Relaxed structures from a DFT study of randomly placed Si vacancies in Ni2Si (Pnma); 6.2 per 100 lattice sites, or 19% of the Si sites

They can include metastable forms, forms that only their symmetry keeps from distorting, and reference structures, such as a clean host or a free molecule. Many lattices were held, and may come from another functional. Learned potentials proposed many of the starting structures, and made any amorphous part.

A periodic cell (128 Ni and 52 Si atoms), relaxed in PBEsol with the lattice free:
180
Lattice="-9.6649 -3.6315 -6.8765 -9.7469 3.6256 6.9944 0.0456 10.8889 -6.9372" pbc="T T T"
Ni -9.412 6.339 -12.394
Si -8.125 8.19 -11.145
Ni -10.455 4.508 -10.76
Ni -10.421 8.175 -10.777
Ni -8.808 6.363 -9.927
Ni -8.742 2.696 -9.838
Si -6.108 6.384 -9.641
Si -11.055 2.678 -9.537
Si -11.047 6.338 -9.539
Ni -12.295 4.516 -8.877
Ni -7.414 4.587 -8.904
Ni -12.304 8.152 -8.889
Ni -7.448 8.173 -8.884
Ni -5.011 8.143 -8.463
Ni -9.832 0.946 -8.364
Ni -14.726 8.159 -8.356
Ni -9.841 4.454 -8.333
Ni -9.876 8.167 -8.295
Si -3.86 9.982 -7.682
Si -8.669 -0.874 -7.604
Si -13.511 6.347 -7.628
Si -8.663 6.303 -7.627
Si -8.596 10.015 -7.645
Si -13.625 10.055 -7.543
Ni -6.503 2.723 -7.36
Ni -6.404 6.351 -7.374
Ni -1.567 9.988 -7.374
Ni -11.199 2.602 -7.257
Ni -11.24 6.329 -7.265
Ni -11.312 9.977 -7.298
Ni -15.989 10.103 -7.302
Ni -6.343 10.062 -7.311
Ni -3.281 8.103 -6.556
Ni -8.061 1.014 -6.505
Ni -8.081 4.436 -6.469
Ni -12.79 0.887 -6.358
Ni -12.896 4.52 -6.409
Ni -17.761 8.142 -6.405
Ni -12.935 8.187 -6.413
Ni -8.055 8.163 -6.434
Si -5.753 4.534 -6.181
Si -1.042 8.12 -6.159
Si -5.749 8.173 -6.202
Si -10.624 -2.687 -6.129
Si -15.571 4.497 -6.083
Si -10.593 4.458 -6.114
Si -15.486 8.225 -6.119
Si -10.672 8.185 -6.034
Ni -4.608 2.676 -5.482
Ni -9.457 10.046 -5.457
Ni -9.49 -0.819 -5.427
Ni -9.474 2.64 -5.392
Ni -14.295 2.691 -5.38
Ni -14.309 6.346 -5.402
Ni -9.439 6.332 -5.366
Ni -4.604 6.373 -5.433
Ni -4.626 10.034 -5.444
Ni -14.303 9.994 -5.277
Ni -11.899 -0.954 -4.864
Ni -7.05 -0.842 -4.917
Ni -11.875 2.746 -4.866
Ni -7.019 2.727 -4.887
Ni -7.019 6.325 -4.93
Ni -2.2 6.292 -4.934
Ni -11.886 6.363 -4.865
Ni -16.729 9.937 -4.866
Ni -7.05 9.945 -4.912
Ni -11.893 10.031 -4.872
Ni -2.18 9.989 -4.896
Ni -16.727 6.31 -4.832
Si -3.407 8.13 -4.268
Si -8.33 0.92 -4.246
Si -8.271 4.535 -4.179
Si -8.196 11.841 -4.195
Si -3.526 11.827 -4.226
Si -13.094 0.88 -4.116
Si -13.032 4.551 -4.103
Si -17.947 8.137 -4.124
Si -8.282 8.128 -4.148
Si -13.028 8.187 -4.083
Ni -15.334 11.805 -3.966
Ni -10.598 0.932 -3.861
Ni -5.625 0.907 -3.889
Ni -5.52 4.536 -3.921
Ni -5.671 8.158 -3.876
Ni -10.467 11.778 -3.852
Ni -5.782 11.886 -3.925
Ni -15.364 0.839 -3.765
Ni -15.305 4.512 -3.799
Ni -10.525 4.625 -3.8
Ni -15.327 8.147 -3.823
Ni -10.529 8.068 -3.757
Ni -3.976 -0.988 -3.065
Ni -3.941 2.772 -3.079
Ni -8.901 -0.897 -2.985
Ni -8.905 2.717 -2.966
Ni -4.006 6.299 -3.028
Ni -8.893 9.992 -2.984
Ni -4.027 9.964 -3.033
Ni -13.834 -0.893 -2.876
Ni -13.613 2.728 -2.856
Ni -13.732 6.357 -2.934
Ni -13.595 10.028 -2.876
Ni -8.838 6.326 -2.834
Si -6.222 -0.939 -2.675
Si -6.193 2.737 -2.659
Si -1.471 2.743 -2.734
Si -6.322 6.312 -2.682
Si -6.286 10.033 -2.697
Si -11.18 -0.885 -2.637
Si -15.882 2.685 -2.557
Si -11.164 2.78 -2.584
Si -15.975 6.334 -2.569
Si -11.185 9.952 -2.64
Ni -7.483 0.912 -1.99
Ni -2.651 0.91 -1.988
Ni -2.637 4.532 -1.953
Ni -7.468 8.212 -1.951
Ni -7.47 11.872 -1.953
Ni -17.172 0.873 -1.907
Ni -17.156 4.463 -1.899
Ni -7.47 4.464 -1.931
Ni -12.27 4.664 -1.906
Ni -12.275 8.035 -1.86
Ni -12.331 11.811 -1.913
Ni -12.345 0.915 -1.803
Ni -5.055 0.919 -1.467
Ni -9.872 4.572 -1.452
Ni -9.915 0.918 -1.362
Ni -14.726 1.034 -1.354
Ni -14.7 4.492 -1.357
Ni -5.062 4.538 -1.419
Ni -9.89 8.116 -1.403
Ni -5.055 8.131 -1.414
Ni -14.716 8.175 -1.396
Ni -9.92 11.785 -1.372
Si -3.855 2.727 -0.73
Si -3.787 6.311 -0.738
Si -8.729 9.936 -0.711
Si -8.592 13.634 -0.744
Si -8.757 2.774 -0.644
Si -13.425 6.332 -0.65
Ni -6.426 2.654 -0.373
Ni -1.55 2.803 -0.42
Ni -11.162 6.217 -0.387
Ni -6.566 6.337 -0.436
Ni -11.45 9.944 -0.401
Ni -6.449 9.991 -0.405
Ni -16.153 2.628 -0.302
Ni -11.349 2.843 -0.346
Ni -7.977 0.941 0.502
Ni -3.227 0.908 0.452
Ni -12.899 4.447 0.503
Ni -8.165 4.647 0.455
Ni -8.177 8.055 0.451
Ni -13.061 8.234 0.55
Ni -17.723 0.912 0.558
Ni -13.122 0.986 0.619
Si -10.869 0.967 0.82
Si -15.52 4.49 0.785
Si -5.905 4.526 0.81
Si -10.761 8.11 0.775
Ni -4.667 2.695 1.507
Ni -9.555 2.763 1.513
Ni -9.537 6.299 1.55
Ni -9.501 9.95 1.522
Ni -14.389 2.705 1.58
Ni -7.096 2.78 2.003
Ni -11.966 6.414 1.985
Ni -11.994 2.615 2.061
Ni -7.059 6.334 2.069
Si -13.107 4.512 2.733
Si -8.341 4.518 2.727
Si -8.316 8.134 2.73
Ni -10.653 4.54 2.983
Ni -10.548 8.156 3.074
Ni -8.974 2.736 3.949
Ni -8.941 6.327 3.966
Si -11.227 2.703 4.246
Ni -9.968 4.542 5.494

A periodic cell (128 Ni and 52 Si atoms), relaxed in PBEsol with the lattice free:
180
Lattice="4.8421 -10.9068 -0.0215 9.7019 7.2789 -0.0437 -0.0622 -0.0003 13.867" pbc="T T T"
Ni 11.271 -2.832 0.331
Ni 6.459 -6.367 0.417
Ni 1.605 -2.677 0.366
Ni 1.559 0.836 0.401
Ni 11.28 0.905 0.358
Ni 6.413 4.675 0.362
Ni 6.583 0.918 0.459
Si 13.538 -2.798 0.621
Ni 6.455 -2.73 0.609
Si 8.718 4.596 0.606
Si 3.818 -6.364 0.747
Si 8.74 -6.261 0.711
Si 3.902 -2.701 0.734
Si 3.814 0.879 0.747
Ni 5.036 -8.203 1.429
Ni 9.867 -4.442 1.434
Ni 9.851 -0.935 1.423
Ni 5.058 2.748 1.432
Ni 9.9 2.725 1.4
Ni 9.923 6.349 1.399
Ni 5.04 -4.587 1.466
Ni 5.069 -0.861 1.498
Ni 12.336 -4.531 1.871
Ni 7.455 -0.947 1.924
Ni 12.305 -0.923 1.901
Ni 7.476 2.797 1.918
Ni 7.465 -8.183 2.028
Ni 7.445 -4.565 1.952
Ni 2.63 -4.548 1.963
Ni 2.646 -0.891 2.024
Si 1.406 -2.733 2.639
Si 11.041 -2.692 2.604
Si 11.077 0.873 2.621
Si 6.245 4.585 2.639
Si 6.197 -6.365 2.702
Si 1.339 0.927 2.679
Si 6.359 0.902 2.707
Ni 8.762 -2.717 2.884
Ni 8.799 0.933 2.854
Ni 3.93 -6.432 3.039
Ni 8.849 -6.362 3.015
Ni 4.124 -2.725 2.984
Ni 13.621 -2.666 2.96
Ni 4.091 0.922 3.021
Ni 8.846 4.555 2.959
Ni 5.696 -4.462 3.849
Ni 10.41 -0.901 3.839
Ni 10.485 2.727 3.836
Ni 5.488 -8.184 3.905
Ni 10.456 -4.521 3.852
Ni 5.757 -0.954 3.932
Ni 0.782 -0.912 3.893
Ni 5.742 2.747 3.919
Si 3.426 -4.538 4.198
Si 8.171 -4.499 4.165
Si 13.052 -4.507 4.158
Si 3.526 -0.911 4.249
Si 8.143 -0.903 4.152
Si 8.201 2.724 4.211
Si 8.349 -8.201 4.263
Ni 7.03 -6.385 4.891
Ni 2.173 -2.718 4.894
Ni 11.871 -2.66 4.85
Ni 2.186 0.907 4.889
Ni 11.878 0.88 4.854
Ni 7.037 4.585 4.917
Ni 7.024 -2.712 4.969
Ni 7.028 0.931 4.983
Ni 9.429 0.909 5.342
Ni 4.589 -10.037 5.428
Ni 9.485 -6.406 5.434
Ni 4.606 -2.693 5.444
Ni 9.44 -2.731 5.394
Ni 4.679 0.903 5.446
Ni 9.44 4.557 5.391
Ni 4.599 -6.301 5.455
Si 5.776 -8.181 6.13
Si 10.7 -4.566 6.135
Si 5.833 -4.509 6.133
Si 10.637 -0.876 6.106
Si 0.913 -0.931 6.213
Si 10.491 2.728 6.17
Ni 12.964 -0.909 6.35
Ni 8.022 -0.825 6.445
Ni 8.05 -8.192 6.483
Ni 12.962 -4.606 6.47
Ni 3.137 -4.54 6.463
Ni 8.094 -4.539 6.479
Ni 3.192 -0.899 6.478
Ni 8.026 2.734 6.492
Ni 6.384 -2.652 7.325
Ni 11.268 -2.706 7.302
Ni 6.461 0.905 7.308
Ni 11.247 0.93 7.291
Ni 6.471 4.486 7.344
Ni 6.467 -6.35 7.351
Ni 1.558 -2.745 7.371
Ni 1.624 0.906 7.38
Si 8.778 -6.381 7.638
Si 8.651 -2.664 7.635
Si 13.537 -2.742 7.641
Si 3.976 0.903 7.627
Si 3.793 -6.362 7.687
Si 3.845 -2.712 7.667
Ni 9.856 -0.843 8.335
Ni 5.037 -8.185 8.362
Ni 5.039 -4.546 8.371
Ni 9.894 -4.505 8.392
Ni 5.05 -0.916 8.402
Ni 5.06 2.723 8.397
Ni 9.804 2.743 8.37
Ni 9.893 6.334 8.429
Ni 12.311 -4.541 8.806
Ni 12.31 -0.901 8.845
Ni 7.459 2.718 8.838
Ni 7.454 -8.18 8.944
Ni 2.59 -4.527 8.912
Ni 2.622 -0.927 8.907
Ni 7.454 -0.946 8.895
Ni 7.466 -4.527 8.955
Si 6.185 -6.322 9.623
Si 11.165 -2.761 9.626
Si 1.321 -2.732 9.646
Si 6.197 -2.738 9.634
Si 6.289 0.899 9.571
Si 11.055 0.948 9.551
Si 6.357 4.567 9.627
Si 1.341 0.851 9.654
Ni 8.893 -6.344 9.932
Ni 8.883 -2.71 9.933
Ni 8.772 0.892 9.872
Ni 8.761 4.628 9.897
Ni 3.92 -6.306 9.983
Ni 3.934 -2.786 9.967
Ni 13.629 -2.834 9.959
Ni 3.995 0.895 9.958
Ni 5.616 -8.178 10.801
Ni 10.496 -0.892 10.765
Ni 5.641 2.721 10.817
Ni 10.431 2.715 10.774
Ni 10.613 -4.556 10.915
Ni 5.464 -4.53 10.874
Ni 5.587 -0.901 10.851
Ni 0.787 -0.934 10.994
Si 13.064 -0.914 11.086
Si 8.216 2.748 11.105
Si 8.252 -8.148 11.163
Si 8.344 -4.526 11.196
Si 3.269 -0.947 11.154
Si 8.253 -0.921 11.199
Ni 7.01 -6.313 11.826
Ni 2.188 -2.869 11.825
Ni 11.867 0.949 11.799
Ni 6.992 -2.726 11.879
Ni 11.876 -2.695 11.852
Ni 7.01 0.906 11.862
Ni 2.181 0.959 11.863
Ni 7.042 4.514 11.881
Ni 9.431 0.889 12.334
Ni 9.458 4.559 12.287
Ni 4.601 -10.026 12.356
Ni 4.588 -6.397 12.391
Ni 9.451 -6.295 12.386
Ni 9.465 -2.804 12.354
Ni 4.573 -2.65 12.388
Ni 4.6 0.897 12.446
Si 10.645 2.735 13.049
Si 5.783 -8.214 13.081
Si 5.763 -4.499 13.114
Si 10.551 -0.953 13.102
Si 5.859 2.753 13.106
Ni 12.809 -4.549 13.159
Si 5.883 -0.923 13.162
Ni 3.255 -4.535 13.327
Ni 8.042 -8.151 13.435
Ni 3.018 -0.922 13.377
Ni 12.855 -0.908 13.36
Ni 8.122 2.652 13.416
Ni 8.02 -4.408 13.453
Ni 8.129 -0.979 13.487

A periodic cell (128 Ni and 52 Si atoms), relaxed in PBEsol with the lattice free:
180
Lattice="-9.6978 -7.2709 -0.0402 -9.6993 7.2728 -0.0413 -0.0582 0.0011 -13.8802" pbc="T T T"
Ni -13.021 -2.703 -13.474
Ni -8.181 0.913 -13.475
Ni -13.004 4.528 -13.456
Ni -8.265 -2.742 -13.385
Ni -17.732 0.912 -13.413
Ni -13.126 0.932 -13.378
Ni -3.331 0.9 -13.443
Ni -8.247 4.557 -13.398
Si -10.746 -6.379 -13.111
Si -6.004 -2.77 -13.053
Si -15.667 -2.685 -13.14
Si -10.74 -2.724 -13.104
Si -10.865 0.92 -13.124
Si -5.937 0.908 -13.084
Si -10.721 4.548 -13.087
Ni -9.544 -4.602 -12.413
Ni -14.443 -0.875 -12.409
Ni -9.565 -0.864 -12.436
Ni -4.695 -0.937 -12.42
Ni -14.445 2.737 -12.403
Ni -9.557 2.704 -12.41
Ni -4.684 2.745 -12.419
Ni -9.524 6.404 -12.346
Ni -11.937 -4.543 -11.892
Ni -16.87 -0.999 -11.916
Ni -7.139 -0.978 -11.886
Ni -2.258 -0.947 -11.883
Ni -12.008 -0.821 -11.916
Ni -12.002 2.668 -11.894
Ni -7.125 2.779 -11.888
Ni -7.217 -4.375 -11.704
Si -13.075 -2.695 -11.167
Si -17.963 0.946 -11.162
Si -8.288 0.909 -11.182
Si -3.34 0.889 -11.105
Ni -15.454 0.974 -11.06
Si -13.1 4.503 -11.14
Ni -15.35 -2.693 -10.894
Ni -10.505 -2.745 -10.892
Ni -10.537 0.928 -10.865
Ni -10.602 -6.438 -10.819
Ni -5.663 -2.803 -10.811
Ni -5.68 0.892 -10.841
Ni -10.469 4.634 -10.834
Ni -13.751 -0.793 -10.064
Ni -9.211 -4.538 -9.989
Ni -8.87 -0.989 -10.047
Ni -4.07 -0.92 -9.963
Ni -13.828 2.636 -10.04
Ni -4.051 2.712 -9.979
Ni -8.863 2.795 -10.017
Ni -8.872 6.341 -9.905
Si -16.096 -0.831 -9.762
Si -6.377 -0.994 -9.698
Si -11.18 -0.911 -9.732
Si -11.157 2.783 -9.705
Si -6.34 2.761 -9.692
Ni -7.505 -2.908 -9.063
Ni -17.138 1.114 -9.065
Ni -12.315 -2.769 -8.999
Ni -12.338 0.939 -8.99
Ni -7.493 0.901 -8.977
Ni -7.487 4.572 -8.966
Ni -2.574 0.866 -8.923
Ni -12.321 4.588 -8.939
Ni -14.782 0.914 -8.557
Ni -9.851 -6.485 -8.523
Ni -14.764 -2.737 -8.49
Ni -9.92 -2.686 -8.489
Ni -9.864 4.62 -8.472
Ni -5.07 -2.691 -8.437
Ni -5.054 0.881 -8.405
Ni -9.909 0.957 -8.441
Si -8.713 -4.573 -7.798
Si -13.634 -0.926 -7.778
Si -8.7 -0.931 -7.781
Si -13.556 2.772 -7.791
Si -3.712 -0.933 -7.713
Si -3.806 2.736 -7.742
Si -8.715 2.855 -7.711
Ni -11.194 -4.583 -7.563
Ni -6.409 -4.528 -7.47
Ni -16.178 -0.931 -7.5
Ni -1.491 -1.028 -7.446
Ni -11.323 -0.887 -7.436
Ni -6.475 -0.931 -7.408
Ni -6.418 2.776 -7.406
Ni -11.277 2.87 -7.398
Ni -17.83 0.804 -6.678
Ni -12.889 -2.722 -6.583
Ni -12.969 0.91 -6.595
Ni -8.126 0.94 -6.574
Ni -8.133 -2.746 -6.501
Ni -3.198 0.934 -6.532
Ni -7.872 4.618 -6.545
Ni -12.961 4.53 -6.412
Si -10.611 -6.454 -6.334
Si -10.628 -2.748 -6.254
Si -15.586 0.89 -6.285
Si -5.825 -2.74 -6.173
Si -5.875 0.931 -6.203
Si -10.714 0.984 -6.233
Ni -14.369 -0.951 -5.557
Ni -9.49 6.258 -5.561
Ni -9.47 -4.614 -5.549
Ni -9.497 -0.86 -5.543
Ni -4.644 -0.855 -5.528
Ni -14.345 2.666 -5.535
Ni -9.509 2.829 -5.541
Ni -4.657 2.78 -5.529
Ni -2.219 -0.922 -5.066
Ni -11.894 -4.534 -5.03
Ni -7.064 -4.493 -4.985
Ni -7.075 -0.982 -4.973
Ni -16.766 -0.861 -5.041
Ni -11.916 -0.907 -4.973
Ni -11.942 2.737 -5.031
Ni -7.081 2.704 -4.998
Si -17.994 0.917 -4.377
Si -13.206 -2.729 -4.346
Si -13.134 0.929 -4.301
Si -8.282 0.886 -4.295
Si -3.425 0.884 -4.279
Si -8.323 4.561 -4.345
Ni -15.482 -2.714 -4.054
Ni -10.614 4.548 -4.082
Ni -10.559 -6.372 -3.994
Ni -10.401 -2.733 -4.016
Ni -5.482 -2.744 -3.966
Ni -15.402 0.923 -3.974
Ni -10.536 0.915 -3.941
Ni -5.697 0.896 -3.923
Ni -8.838 -4.489 -3.131
Ni -8.84 -0.994 -3.121
Ni -4.02 -0.968 -3.102
Ni -13.754 -0.905 -3.095
Ni -8.936 2.735 -3.09
Ni -4.074 2.723 -3.081
Ni -13.713 2.767 -3.1
Ni -8.95 6.369 -3.081
Si -11.112 -4.52 -2.777
Si -6.32 -0.986 -2.766
Si -1.55 -0.954 -2.789
Si -11.106 -0.938 -2.754
Si -11.23 2.767 -2.796
Si -6.323 -4.495 -2.735
Si -16.02 -0.907 -2.75
Si -6.335 2.745 -2.739
Ni -12.388 -2.735 -2.087
Ni -17.245 0.917 -2.068
Ni -7.528 0.894 -2.057
Ni -7.538 -2.744 -1.969
Ni -12.382 0.9 -2.026
Ni -2.679 0.915 -2.038
Ni -12.416 4.542 -2.026
Ni -7.563 4.56 -2.037
Ni -14.823 0.924 -1.561
Ni -9.958 -6.357 -1.518
Ni -14.821 -2.707 -1.524
Ni -9.967 -2.75 -1.511
Ni -5.133 -2.749 -1.456
Ni -9.957 0.903 -1.473
Ni -5.106 0.898 -1.465
Ni -9.985 4.564 -1.541
Si -8.694 -4.577 -0.799
Si -13.663 -0.857 -0.758
Si -8.742 -0.931 -0.816
Si -3.883 -0.932 -0.802
Si -13.65 2.698 -0.776
Si -3.893 2.738 -0.787
Si -8.759 2.751 -0.796
Si -8.716 6.395 -0.755
Ni -11.329 -4.556 -0.463
Ni -11.37 -0.919 -0.472
Ni -11.35 2.748 -0.475
Ni -6.449 -4.628 -0.362
Ni -6.483 -0.924 -0.436
Ni -1.611 -0.913 -0.439
Ni -16.145 -0.824 -0.439
Ni -6.492 2.742 -0.442
